Relaxed point defects in Na2Sn2Ge2O7 (P-3)

Each is one defect in a periodic cell, named by the atoms that it adds and removes. Nearby atoms may have rearranged, and its site needn't be the most stable one. Unless it was free, the lattice is the bulk crystal's, which may come from another functional.

O in place of one Ge atom (Ge11Na12O43Sn12, charge -1, atomic moments summing to 0.8 μB), loosely relaxed in r2SCAN:
78
Lattice="8.2435 4.7594 0 0 9.5188 0 0 0 14.8682" pbc="T T T"
Sn 2.585 1.581 1.05
Sn 6.068 6.128 1.012
Sn 8.199 11.419 0.991
Ge 2.871 4.909 1.626
Ge 5.549 9.405 1.751
O 3.483 3.292 1.981
O 4.157 6.044 2.052
O 3.891 9.807 2.234
O 1.32 5.503 2.283
O 6.189 7.84 2.306
O 6.656 10.69 2.275
O 1.269 1.735 2.473
O 6.633 4.771 2.58
O 0.223 7.99 2.647
O 8.059 14.114 2.764
Na 0.065 3.402 3.221
Na 2.696 7.912 3.163
Na 5.409 12.473 3.233
Na 5.477 6.352 4.143
Na 2.679 1.571 4.226
Na 8.234 11.085 4.262
O 4.383 4.392 5.121
O 2.231 6.38 5.146
O 4.349 8.261 5.119
O 1.648 9.167 5.132
O 1.585 3.528 5.153
O 7.654 6.37 5.168
O 7.141 9.187 5.165
O 4.931 11.125 5.16
O 7.104 12.964 5.245
Ge 2.738 4.767 5.643
Ge 8.225 4.759 5.602
Ge 5.475 9.515 5.638
Sn 2.738 7.951 6.44
Sn 5.451 3.176 6.47
Sn 8.219 7.91 6.457
O 0.078 0.076 7.407
O 2.774 4.769 7.43
O 5.457 9.509 7.428
Sn 2.721 1.586 8.416
Sn 5.462 6.346 8.393
Sn 8.215 11.095 8.385
Ge 2.73 4.757 9.218
Ge 8.233 4.76 9.188
Ge 5.471 9.511 9.216
O 1.12 1.247 9.728
O 3.257 3.151 9.725
O 1.064 5.097 9.69
O 6.566 5.095 9.67
O 3.869 6.008 9.724
O 0.507 7.9 9.67
O 6.002 7.901 9.709
O 3.819 9.865 9.726
O 6.608 10.769 9.707
Na 5.487 3.179 10.672
Na 2.716 7.936 10.666
Na 8.234 7.914 10.671
Na 5.506 6.335 11.623
Na 2.716 11.065 11.644
Na 8.22 11.113 11.592
O 2.22 6.389 12.436
O 1.628 3.501 12.473
O 7.73 6.349 12.518
O 4.354 8.246 12.55
O 1.609 9.144 12.496
O 7.162 9.155 12.522
O 7.054 13.021 12.452
O 4.408 4.431 12.591
O 4.95 11.09 12.62
Ge 2.725 4.787 12.996
Ge 5.509 9.475 13.077
Ge 8.202 14.242 13.112
Sn 0.034 3.131 13.829
Sn 2.677 7.942 13.828
Sn 5.547 12.697 13.868
O 2.467 4.921 14.749
O 5.666 9.292 14.841
O 8.115 14.118 14.848

O in place of one Ge atom (Ge11Na12O43Sn12, charge -3, atomic moments summing to 0.8 μB), loosely relaxed in r2SCAN:
78
Lattice="8.2435 4.7594 0 0 9.5188 0 0 0 14.8682" pbc="T T T"
O 2.783 4.761 -0.001
Sn 2.985 11.207 0.849
Sn 5.9 5.975 1.225
Sn 0.034 6.693 1.307
Ge 5.553 9.418 1.749
Ge 2.839 4.825 1.791
O 3.509 3.237 2.217
O 3.903 9.886 2.229
O 1.329 1.833 2.282
O 1.178 5.126 2.285
O 3.963 6.094 2.254
O 6.101 7.833 2.271
O 1.04 10.054 2.374
O 6.66 10.629 2.389
O 6.613 4.871 2.747
O 0.426 7.786 2.92
Na 2.761 7.957 3.162
Na 8.164 8.16 3.269
Na 5.503 12.477 3.385
Ge 8.091 14.067 3.924
Na 2.892 11.142 4.236
Na 5.394 6.376 4.259
Na 8.189 10.903 4.437
O 7.738 6.25 4.63
O 1.562 9.271 4.752
O 7.142 12.927 4.997
O 1.665 3.446 5.112
O 2.149 6.323 5.177
O 4.235 8.3 5.182
O 7.089 8.975 5.238
O 4.418 4.474 5.273
O 5.016 11.116 5.279
Ge 2.722 4.736 5.709
Ge 5.458 9.467 5.72
Sn 0.002 2.599 6.245
Sn 2.352 8.154 6.252
Sn 5.818 3.361 6.49
O 7.901 4.743 7.414
O 2.553 4.72 7.489
O 5.451 9.381 7.505
Sn 2.646 1.56 8.394
Sn 5.441 6.328 8.447
Sn 8.146 11.118 8.421
Ge 8.103 4.754 9.144
Ge 2.647 4.744 9.257
Ge 5.415 9.499 9.266
O 1.053 1.215 9.699
O 3.187 3.132 9.75
O 0.393 7.904 9.747
O 3.751 9.853 9.746
O 0.993 5.1 9.773
O 6.484 5.129 9.833
O 3.769 6.014 9.751
O 5.943 7.899 9.797
O 6.527 10.781 9.757
Na 2.637 7.931 10.618
Na 5.45 3.195 10.702
Na 8.188 7.936 10.71
Na 5.465 6.36 11.62
Na 2.751 11.083 11.582
Na 8.214 11.146 11.635
O 7.688 6.434 12.39
O 1.656 9.12 12.387
O 7.193 9.207 12.546
O 1.673 3.421 12.622
O 4.417 4.428 12.585
O 2.209 6.341 12.566
O 4.385 8.284 12.566
O 5.01 11.154 12.569
O 7.161 13.08 12.673
Ge 0.066 0.125 13.042
Ge 2.746 4.741 13.095
Ge 5.549 9.531 13.051
Sn 2.698 7.991 13.827
Sn 0.002 3.025 13.934
Sn 5.531 3.211 13.92
O 0.361 0.639 14.684
O 5.512 9.551 14.841

O in place of one Sn atom (Ge12Na12O43Sn11, charge -2), loosely relaxed in r2SCAN:
78
Lattice="8.2435 4.7594 0 0 9.5188 0 0 0 14.8682" pbc="T T T"
O 5.618 9.562 0.012
Sn 2.755 11.05 0.92
Sn 5.471 6.338 0.974
Sn 8.233 11.094 1.043
Ge 2.738 4.723 1.77
Ge 0 9.512 1.787
Ge 5.512 9.487 1.807
O 3.375 3.12 2.122
O 1.153 1.255 2.22
O 6.543 5.01 2.163
O 3.832 9.813 2.242
O 1.09 5.069 2.3
O 3.865 5.988 2.274
O 0.541 7.914 2.323
O 6.02 7.873 2.305
O 6.645 10.711 2.388
Na 2.771 7.888 3.328
Na 5.537 12.679 3.331
Na 0.127 3.097 3.564
Na 5.534 6.351 4.239
Na 2.724 11.009 4.258
Na 0.118 6.262 4.362
O 7.696 6.137 4.729
O 1.882 3.462 4.828
O 2.348 6.316 5.118
O 4.431 8.238 5.146
O 4.979 11.109 5.134
O 4.592 4.455 5.164
O 7.238 12.868 5.194
O 1.716 9.106 5.256
Ge 0.01 0.02 5.593
Ge 2.849 4.655 5.554
O 7.21 9.383 5.809
Ge 5.407 9.537 5.818
Sn 2.762 7.806 6.514
Sn 5.605 12.687 6.46
O 7.599 9.056 7.207
O 2.924 4.651 7.365
O 8.039 4.959 7.39
O 4.873 9.582 7.512
Sn 8.206 11.034 8.131
Sn 5.482 6.368 8.339
Sn 2.696 1.599 8.433
Ge 2.727 4.765 9.127
Ge 8.188 4.762 9.167
Ge 5.42 9.539 9.22
O 1.04 5.093 9.544
O 6.619 10.779 9.576
O 1.054 1.272 9.736
O 6.53 5.137 9.709
O 3.833 6.032 9.68
O 0.483 7.942 9.694
O 5.961 7.93 9.704
O 3.223 3.184 9.758
O 3.813 9.943 9.872
Na 8.212 7.96 10.539
Na 5.479 3.172 10.572
Na 2.684 7.957 10.578
Na 8.231 11.133 11.403
Na 5.468 6.347 11.529
Na 2.725 1.6 11.585
O 1.615 3.509 12.542
O 2.218 6.376 12.511
O 1.661 9.174 12.542
O 7.158 9.181 12.535
O 7.113 13.017 12.546
O 4.402 4.422 12.579
O 7.697 6.359 12.576
O 4.388 8.252 12.608
O 4.974 11.127 12.582
Ge 2.737 4.774 13.052
Ge 0.006 9.511 13.059
Ge 5.512 9.523 13.086
Sn 0.002 3.18 13.851
Sn 2.727 7.919 13.856
Sn 5.515 12.696 13.869
O 2.642 4.866 14.838
O 0.077 9.454 14.847

O in place of one Sn atom (Ge12Na12O43Sn11, charge -4), loosely relaxed in r2SCAN:
78
Lattice="8.2435 4.7594 0 0 9.5188 0 0 0 14.8682" pbc="T T T"
O 5.516 9.578 0.013
O 0.083 9.556 0.22
Sn 5.554 6.307 0.883
Sn 2.779 11.022 0.985
Sn 0.075 6.666 1.077
Ge 2.748 4.8 1.684
Ge 5.619 9.522 1.847
O 3.39 3.211 2.08
O 3.881 6.08 2.144
O 6.144 7.864 2.137
O 6.452 5.03 2.24
O 1.127 5.21 2.243
O 6.635 10.917 2.207
O 1.234 1.416 2.329
O 3.936 9.846 2.341
Ge 8.205 4.959 2.486
O 0.554 8.044 2.599
Na 2.876 7.825 3.44
Na 5.451 12.595 3.368
Na 0.185 3.159 3.632
Na 5.633 6.376 4.203
O 7.923 5.625 4.297
Na 0.072 6.124 4.312
Na 2.872 10.892 4.418
O 6.893 9.152 4.589
O 1.93 3.305 4.968
O 2.345 6.222 5.105
O 4.622 4.409 5.198
O 4.485 8.061 5.245
O 5.011 11.043 5.294
O 7.272 12.693 5.337
O 1.846 9.018 5.385
Ge 2.862 4.599 5.574
Ge 0.124 9.287 5.625
Ge 5.647 9.38 5.796
Sn 5.538 12.582 6.536
Sn 2.972 7.714 6.621
O 8.064 5.111 7.302
O 2.926 4.607 7.397
O 6.72 9.332 7.377
O 4.364 9.492 7.372
Sn 8.123 10.995 8.134
Sn 2.759 1.61 8.402
Sn 5.41 6.342 8.35
Ge 5.449 9.519 8.877
Ge 8.19 4.791 9.11
Ge 2.692 4.749 9.154
O 0.992 5.057 9.545
O 5.857 7.927 9.643
O 0.498 7.958 9.585
O 6.57 10.786 9.557
O 1.043 1.271 9.726
O 6.531 5.109 9.677
O 3.801 6.01 9.723
O 3.21 3.202 9.821
O 3.905 10.018 9.797
Na 2.788 8.032 10.512
Na 8.134 7.972 10.532
Na 5.434 12.601 10.542
Na 8.221 11.204 11.385
Na 2.71 1.587 11.546
Na 5.5 6.354 11.528
O 1.613 3.534 12.492
O 4.416 4.46 12.538
O 2.223 6.418 12.457
O 4.391 8.299 12.575
O 7.166 9.228 12.553
O 4.987 11.176 12.587
O 7.717 6.382 12.681
O 1.648 9.224 12.654
O 7.156 13.076 12.678
Ge 2.741 4.806 12.974
Ge 5.511 9.565 13.093
Ge 0.023 0.045 13.324
Sn 0.038 3.243 13.873
Sn 5.495 3.229 13.889
Sn 2.756 7.932 13.859
O 2.614 4.86 14.756

O in place of one Sn atom (Ge12Na12O43Sn11, charge -1, atomic moments summing to 0.8 μB), loosely relaxed in r2SCAN:
78
Lattice="8.2435 4.7594 0 0 9.5188 0 0 0 14.8682" pbc="T T T"
O 5.611 9.557 0.013
Sn 2.758 11.038 0.923
Sn 5.48 6.329 0.973
Sn 8.237 11.072 1.026
Ge 2.746 4.712 1.769
Ge 0.009 9.492 1.775
Ge 5.518 9.477 1.807
O 3.364 3.106 2.139
O 1.16 1.23 2.229
O 6.555 4.998 2.16
O 1.098 5.059 2.298
O 3.881 5.968 2.282
O 0.544 7.892 2.312
O 6.023 7.864 2.31
O 3.842 9.809 2.253
O 6.651 10.705 2.382
Na 2.782 7.89 3.278
Na 5.534 12.661 3.288
Na 0.145 3.074 3.535
Na 0.153 6.283 4.246
Na 5.516 6.326 4.203
Na 2.745 11.021 4.206
O 7.662 6.15 4.746
O 1.874 3.431 4.884
O 2.357 6.303 5.114
O 4.601 4.434 5.185
O 4.433 8.233 5.172
O 1.72 9.12 5.22
O 4.966 11.108 5.166
O 7.28 12.832 5.215
Ge 0.014 0.026 5.561
Ge 2.849 4.639 5.565
O 7.238 9.442 5.678
Ge 5.412 9.538 5.82
Sn 5.628 12.677 6.448
Sn 2.742 7.813 6.468
O 7.847 9.332 6.991
O 2.989 4.708 7.376
O 8.036 4.938 7.364
O 5.001 9.526 7.541
Sn 8.132 11.122 8.284
Sn 2.691 1.599 8.436
Sn 5.433 6.378 8.366
Ge 2.712 4.776 9.125
Ge 8.153 4.798 9.131
Ge 5.397 9.528 9.285
O 1.009 5.119 9.504
O 0.45 7.932 9.608
O 6.584 10.792 9.639
O 1.041 1.262 9.721
O 6.504 5.12 9.701
O 3.805 6.041 9.709
O 5.978 7.93 9.736
O 3.162 3.188 9.761
O 3.782 9.937 9.876
Na 5.421 3.197 10.639
Na 8.222 7.946 10.617
Na 2.682 7.952 10.637
Na 8.211 11.111 11.547
Na 2.714 1.594 11.629
Na 5.466 6.343 11.579
O 1.599 3.514 12.542
O 2.206 6.368 12.512
O 1.641 9.147 12.512
O 7.148 9.17 12.54
O 7.097 13.02 12.539
O 4.392 4.41 12.571
O 7.703 6.359 12.57
O 4.372 8.254 12.599
O 4.975 11.12 12.577
Ge 2.733 4.769 13.057
Ge 5.502 9.514 13.093
Ge 8.241 14.267 13.056
Sn 2.714 7.918 13.859
Sn 8.24 7.933 13.867
Sn 5.504 12.689 13.875
O 2.654 4.863 14.84
O 0.1 9.443 14.839

O in place of one Sn atom (Ge12Na12O43Sn11, charge -3, atomic moments summing to 0.8 μB), loosely relaxed in r2SCAN:
78
Lattice="8.2435 4.7594 0 0 9.5188 0 0 0 14.8682" pbc="T T T"
O 0.195 9.55 0.263
Sn 5.452 6.315 0.848
Sn 2.634 11.029 0.956
Sn 8.206 11.316 1.123
Ge 2.686 4.765 1.686
Ge 5.487 9.489 1.766
O 3.299 3.173 2.111
O 6.379 4.989 2.122
O 3.814 6.048 2.134
O 6.03 7.853 2.125
O 3.808 9.802 2.243
O 1.062 5.144 2.263
O 6.557 10.782 2.313
O 1.174 1.353 2.389
Ge 8.13 4.895 2.385
O 0.424 7.97 2.596
Na 2.728 7.793 3.3
Na 5.389 12.605 3.294
Na 0.148 3.015 3.721
O 7.74 5.5 4.245
Na 5.551 6.394 4.161
Na 2.81 10.828 4.321
Na 8.15 10.691 4.376
O 6.907 8.81 4.93
O 2.255 6.111 5.043
O 1.871 3.178 5.111
O 4.578 4.299 5.149
O 4.266 8.081 5.072
O 1.725 8.983 5.303
O 4.896 10.906 5.321
O 7.259 12.546 5.489
Ge 2.838 4.509 5.557
Ge 0.01 9.246 5.596
Ge 5.5 9.265 5.818
Sn 2.807 7.631 6.432
Sn 5.459 12.464 6.559
O 8.097 5.147 7.273
O 2.945 4.772 7.365
O 6.632 10.038 7.391
O 4.593 8.869 7.454
Sn 0.028 6.418 8.337
Sn 5.553 6.467 8.285
Sn 2.87 1.7 8.377
Ge 5.644 9.623 8.936
Ge 0.024 0.156 9.075
Ge 2.825 4.859 9.13
O 1.17 1.384 9.642
O 1.139 5.164 9.589
O 6.154 8.022 9.584
O 0.618 8.093 9.591
O 6.635 5.206 9.688
O 3.913 6.157 9.651
O 4.072 10.127 9.714
O 3.299 3.28 9.757
O 6.767 10.855 9.764
Na 2.877 8.102 10.543
Na 0.046 3.316 10.591
Na 5.518 12.682 10.591
Na 5.6 6.4 11.521
Na 2.775 1.65 11.56
Na 0.022 6.502 11.56
O 1.626 3.559 12.474
O 4.433 4.478 12.533
O 2.26 6.436 12.458
O 4.412 8.343 12.497
O 7.206 9.248 12.569
O 5.014 11.209 12.554
O 7.749 6.389 12.73
O 1.671 9.241 12.653
O 7.18 13.096 12.738
Ge 2.759 4.819 12.976
Ge 5.539 9.594 13.041
Ge 0.06 0.056 13.363
Sn 2.814 7.953 13.838
Sn 5.487 3.233 13.904
Sn 0.073 3.266 13.899
O 2.585 4.828 14.755
O 5.482 9.616 14.829

Na in place of one O atom (Ge12Na13O41Sn12, charge +1), loosely relaxed in r2SCAN:
78
Lattice="8.2435 4.7594 0 0 9.5188 0 0 0 14.8682" pbc="T T T"
O 2.908 4.841 0.034
O 5.657 9.338 0.045
Sn 2.842 11.094 0.945
Sn 0.036 6.242 0.957
Sn 5.504 6.345 1.24
Ge 0.066 9.452 1.448
Ge 2.787 4.72 1.831
Ge 5.546 9.485 1.84
O 1.152 1.196 2.085
O 0.619 7.884 2.09
O 6.717 5.002 2.208
O 3.308 3.102 2.293
O 1.122 5.056 2.293
O 3.873 9.835 2.264
O 6.682 10.751 2.296
O 3.905 5.939 2.469
O 6.037 7.905 2.478
Na 0.061 3.066 3.246
Na 2.713 7.943 3.257
Na 5.571 12.694 3.262
Na 2.793 11.092 4.186
Na 8.241 11.057 4.217
Na 5.478 6.387 4.395
O 1.601 3.505 5.069
O 7.73 6.368 5.136
O 1.667 9.175 5.129
O 4.999 11.156 5.086
O 4.404 4.424 5.159
O 2.216 6.372 5.16
O 4.355 8.294 5.173
O 7.149 9.189 5.215
O 7.126 13.017 5.158
Ge 2.733 4.748 5.62
Ge 0.012 9.522 5.641
Ge 5.486 9.557 5.662
Sn 0.045 3.165 6.453
Sn 2.73 7.949 6.463
Sn 5.496 12.679 6.45
O 2.6 4.587 7.4
O 0.073 9.549 7.44
O 5.314 9.75 7.437
Sn 5.495 6.351 8.196
Sn 2.711 1.593 8.471
Sn 8.2 11.134 8.46
Ge 2.717 4.766 9.17
Ge 8.201 4.794 9.227
Ge 5.45 9.546 9.206
O 3.848 6.08 9.509
O 6.039 7.913 9.528
O 6.511 5.145 9.622
O 1.087 1.263 9.807
O 3.247 3.19 9.772
O 1.106 5.178 9.767
O 0.42 7.944 9.788
O 3.813 9.852 9.808
O 6.609 10.745 9.788
Na 2.624 7.924 10.646
Na 0.062 3.256 10.654
Na 5.483 12.673 10.668
Na 5.345 6.482 11.077
Na 0.011 6.389 11.691
Na 2.714 11.011 11.693
O 1.697 3.44 12.634
O 4.5 4.357 12.634
O 2.342 6.315 12.57
O 4.511 8.096 12.637
O 7.238 9.058 12.588
O 5.038 11.02 12.627
O 1.688 9.114 12.863
O 7.195 13.023 12.89
O 7.799 6.264 12.991
Ge 2.821 4.702 13.109
Ge 5.595 9.423 13.121
Na 5.632 6.164 13.348
Ge 0.098 9.432 13.627
Sn 0.137 3.228 14.017
Sn 2.849 7.808 13.981
Sn 5.503 12.531 13.995

Na in place of one O atom (Ge12Na13O41Sn12, charge -1), loosely relaxed in r2SCAN:
78
Lattice="8.2435 4.7594 0 0 9.5188 0 0 0 14.8682" pbc="T T T"
O 5.409 9.498 0.02
Sn 2.591 1.543 1.167
Sn 5.573 6.273 1.155
Sn 0.015 6.508 1.155
Ge 2.723 4.77 1.79
Ge 5.47 9.531 1.807
Ge 8.219 4.782 1.919
O 3.288 3.18 2.307
O 1.065 5.086 2.315
O 3.82 6.051 2.313
O 6.018 7.943 2.344
O 6.583 10.798 2.321
O 3.829 9.863 2.362
O 1.156 1.244 2.642
O 6.562 5.178 2.626
O 0.462 7.904 2.628
Na 5.518 3.193 3.318
Na 8.217 7.919 3.318
Na 2.712 7.974 3.325
Na 2.759 1.601 4.308
Na 0.004 6.338 4.304
Na 5.48 6.367 4.309
O 1.612 3.521 5.186
O 4.412 4.407 5.197
O 2.237 6.382 5.21
O 7.703 6.383 5.208
O 4.356 8.283 5.172
O 1.678 9.187 5.213
O 7.157 9.157 5.164
O 4.995 11.139 5.169
O 7.119 13.009 5.208
Ge 0.005 0.008 5.674
Ge 2.756 4.766 5.687
Ge 5.506 9.525 5.658
Sn 0 3.169 6.504
Sn 2.761 7.959 6.513
Sn 5.518 12.685 6.508
O 8.241 4.781 7.45
O 5.52 9.532 7.447
O 2.757 4.751 7.473
Sn 2.806 1.619 8.338
Sn 0.001 6.252 8.338
Sn 5.429 6.362 8.34
Ge 5.5 9.507 9.231
Ge 2.751 4.746 9.258
Ge 0.002 9.507 9.259
O 1.139 1.381 9.519
O 6.47 5.025 9.513
O 0.647 7.828 9.49
O 3.318 3.144 9.726
O 1.08 5.056 9.727
O 3.862 6.029 9.733
O 6 7.884 9.718
O 3.844 9.884 9.719
O 6.661 10.741 9.736
Na 2.792 7.917 10.602
Na 8.232 7.94 10.618
Na 5.489 12.653 10.615
Na 0.011 6.244 11.601
Na 5.436 6.371 11.594
Na 2.833 11.136 11.601
Ge 0.018 9.507 11.686
O 1.63 3.497 12.537
O 7.694 6.299 12.53
O 2.238 6.352 12.522
O 1.636 9.237 12.544
O 7.205 13.012 12.547
O 4.41 4.411 12.555
O 4.372 8.275 12.551
O 7.162 9.163 12.613
O 5.003 11.128 12.583
Ge 2.754 4.753 13.081
Ge 5.503 9.515 13.111
Sn 0.019 3.076 13.831
Sn 2.709 7.955 13.813
Sn 5.582 12.728 13.831
Na 0.036 9.511 14.179
O 2.698 4.76 14.862

Na in place of one Ge atom (Ge11Na13O42Sn12, charge -3), loosely relaxed in r2SCAN:
78
Lattice="8.2435 4.7594 0 0 9.5188 0 0 0 14.8682" pbc="T T T"
Sn 5.47 6.257 1.041
Sn 0.074 6.402 1.046
Sn 2.645 1.633 1.051
Ge 2.737 4.76 1.793
Ge 5.489 9.52 1.759
Na 8.223 4.764 1.918
O 3.523 3.249 2.23
O 1.034 4.831 2.223
O 3.644 6.201 2.23
O 5.975 7.922 2.299
O 3.863 9.896 2.305
O 6.632 10.734 2.307
O 6.215 5.127 2.45
O 1.316 1.534 2.48
O 0.663 7.604 2.469
Na 8.141 7.819 3.122
Na 2.681 8.085 3.125
Na 5.635 12.661 3.122
Na 2.817 1.696 4.105
Na 0.064 6.226 4.1
Na 5.36 6.348 4.097
O 1.636 3.497 5.24
O 7.666 6.369 5.179
O 4.367 8.259 5.181
O 1.694 9.222 5.187
O 7.165 9.17 5.182
O 4.974 11.133 5.183
O 7.146 12.974 5.174
O 4.413 4.43 5.25
O 2.212 6.362 5.252
Ge 0.007 9.52 5.595
Ge 5.503 9.519 5.646
Ge 2.755 4.76 5.737
Sn 8.231 7.906 6.466
Sn 2.749 7.964 6.471
Sn 5.541 12.683 6.468
O 8.239 4.759 7.404
O 5.5 9.518 7.444
O 2.749 4.755 7.527
Sn 2.75 1.606 8.419
Sn 0.001 6.327 8.418
Sn 5.465 6.349 8.419
Ge 8.237 4.759 9.189
Ge 5.49 9.518 9.23
Ge 2.743 4.758 9.309
O 1.116 1.272 9.677
O 6.571 5.09 9.674
O 0.54 7.91 9.672
O 6.017 7.907 9.719
O 3.831 9.867 9.716
O 6.626 10.774 9.724
O 3.269 3.138 9.771
O 1.077 5.111 9.769
O 3.884 6.02 9.774
Na -0.001 3.179 10.723
Na 5.494 3.172 10.722
Na 2.757 7.929 10.721
Na 0.01 6.33 11.718
Na 5.487 6.352 11.719
Na 2.768 11.113 11.714
O 7.759 6.382 12.375
O 1.666 9.136 12.359
O 7.093 13.044 12.373
O 1.621 3.52 12.53
O 4.405 4.401 12.534
O 2.246 6.364 12.536
O 4.356 8.295 12.521
O 7.149 9.143 12.53
O 5.014 11.131 12.528
Ge 0.016 9.518 12.951
Ge 2.759 4.76 13.09
Ge 5.506 9.52 13.069
Sn 8.237 7.829 13.865
Sn 2.68 8.005 13.863
Sn 5.607 12.72 13.865
O 0.044 9.514 14.663
O 2.751 4.757 14.847
O 5.496 9.529 14.836

Na in place of one Ge atom (Ge11Na13O42Sn12, charge -2, atomic moments summing to 0.8 μB), loosely relaxed in r2SCAN:
78
Lattice="8.2435 4.7594 0 0 9.5188 0 0 0 14.8682" pbc="T T T"
Sn 2.668 1.643 1.09
Sn 5.499 6.238 1.087
Sn 0.07 6.392 1.093
Ge 2.742 4.767 1.772
Ge 5.489 9.513 1.75
Na -0.001 0.002 1.936
O 3.536 3.257 2.205
O 1.035 4.83 2.201
O 3.659 6.207 2.198
O 5.979 7.915 2.289
O 3.863 9.897 2.294
O 6.631 10.731 2.297
O 1.315 1.556 2.481
O 6.239 5.113 2.487
O 0.684 7.601 2.483
Na 8.142 7.835 3.173
Na 2.708 8.072 3.169
Na 5.629 12.653 3.178
Na 2.805 1.693 4.155
Na 0.065 6.242 4.157
Na 5.376 6.342 4.154
O 1.629 3.507 5.221
O 4.409 4.421 5.232
O 2.222 6.363 5.232
O 7.675 6.37 5.169
O 4.363 8.266 5.164
O 1.686 9.215 5.169
O 7.16 9.165 5.166
O 4.979 11.133 5.168
O 7.142 12.978 5.167
Ge 0.005 9.52 5.6
Ge 5.502 9.52 5.643
Ge 2.754 4.761 5.728
Sn 8.231 7.91 6.462
Sn 2.748 7.965 6.463
Sn 5.536 12.682 6.464
O 8.239 4.759 7.404
O 5.5 9.518 7.438
O 2.749 4.754 7.515
Sn 2.749 1.606 8.414
Sn 0.001 6.327 8.414
Sn 5.467 6.347 8.416
Ge 8.237 4.758 9.187
Ge 5.49 9.517 9.223
Ge 2.742 4.758 9.296
O 1.116 1.269 9.68
O 6.574 5.092 9.682
O 0.533 7.909 9.677
O 6.012 7.907 9.72
O 3.833 9.872 9.717
O 6.627 10.77 9.725
O 3.265 3.141 9.77
O 1.079 5.111 9.768
O 3.885 6.015 9.772
Na 2.755 7.935 10.685
Na 8.237 7.933 10.698
Na 5.497 12.689 10.696
Na 2.761 1.595 11.66
Na 0.002 6.333 11.663
Na 5.482 6.347 11.667
O 7.744 6.382 12.393
O 1.662 9.141 12.358
O 7.088 13.04 12.396
O 1.617 3.504 12.549
O 4.4 4.406 12.548
O 2.224 6.369 12.541
O 4.354 8.279 12.537
O 7.15 9.152 12.549
O 4.998 11.133 12.547
Ge 0.015 9.519 12.962
Ge 2.746 4.765 13.079
Ge 5.498 9.517 13.066
Sn 8.225 7.829 13.848
Sn 2.663 8.012 13.839
Sn 5.593 12.724 13.844
O 0.079 9.51 14.676
O 2.736 4.773 14.838
O 5.488 9.518 14.836

Na in place of one Sn atom (Ge12Na13O42Sn11, charge -1), relaxed in r2SCAN:
78
Lattice="8.2435 4.7594 0 0 9.5188 0 0 0 14.8682" pbc="T T T"
O 5.462 9.485 0
Sn 5.459 6.35 0.99
Sn 2.742 11.089 0.979
Sn 8.232 11.127 0.998
Ge 2.728 4.754 1.791
Ge 8.23 4.77 1.795
Ge 5.49 9.517 1.799
O 3.325 3.153 2.217
O 6.546 5.056 2.228
O 1.128 1.264 2.276
O 1.071 5.108 2.279
O 3.859 6.011 2.311
O 0.515 7.922 2.312
O 6.009 7.904 2.286
O 3.827 9.858 2.298
O 6.586 10.817 2.26
Na 2.742 7.931 3.288
Na 5.487 3.177 3.35
Na 8.237 7.938 3.438
Na 2.705 11.049 4.245
Na 0.06 6.318 4.267
Na 5.471 6.41 4.252
O 1.766 3.465 4.933
O 7.623 6.249 4.921
O 7.126 9.298 5.009
O 2.289 6.353 5.183
O 4.339 8.328 5.169
O 1.622 9.115 5.175
O 4.493 4.502 5.322
O 4.865 11.16 5.306
O 7.154 12.896 5.326
Ge 2.743 4.689 5.623
Ge 8.197 4.794 5.616
Ge 5.553 9.544 5.64
Na 0.034 3.127 6.317
Sn 2.755 7.93 6.461
Sn 5.499 12.688 6.569
O 2.434 4.537 7.424
O 8.221 5.153 7.416
O 5.729 9.367 7.449
Sn 5.502 6.351 8.387
Sn 2.765 11.104 8.416
Sn 8.227 11.101 8.394
Ge 2.699 4.732 9.184
Ge 8.242 4.823 9.177
Ge 5.533 9.494 9.217
O 3.841 6.003 9.639
O 0.529 7.959 9.634
O 6.585 5.116 9.731
O 3.873 9.852 9.712
O 1.146 1.286 9.756
O 3.265 3.154 9.753
O 1.064 5.12 9.755
O 6.037 7.882 9.758
O 6.638 10.769 9.755
Na 5.498 3.179 10.648
Na 2.743 7.93 10.626
Na 0.01 3.177 10.728
Na 0 6.348 11.605
Na 5.505 6.342 11.601
Na 2.762 11.107 11.613
O 2.241 6.371 12.533
O 4.375 8.271 12.544
O 1.663 9.166 12.542
O 1.624 3.501 12.59
O 4.41 4.414 12.571
O 7.725 6.374 12.594
O 7.171 9.176 12.597
O 4.988 11.127 12.573
O 7.12 13.033 12.559
Ge 2.754 4.769 13.077
Ge 0.016 9.521 13.079
Ge 5.506 9.516 13.084
Sn 0.015 3.172 13.914
Sn 2.761 7.93 13.862
Sn 5.512 12.694 13.88
O 2.716 4.846 14.86
O 0.064 9.495 14.864
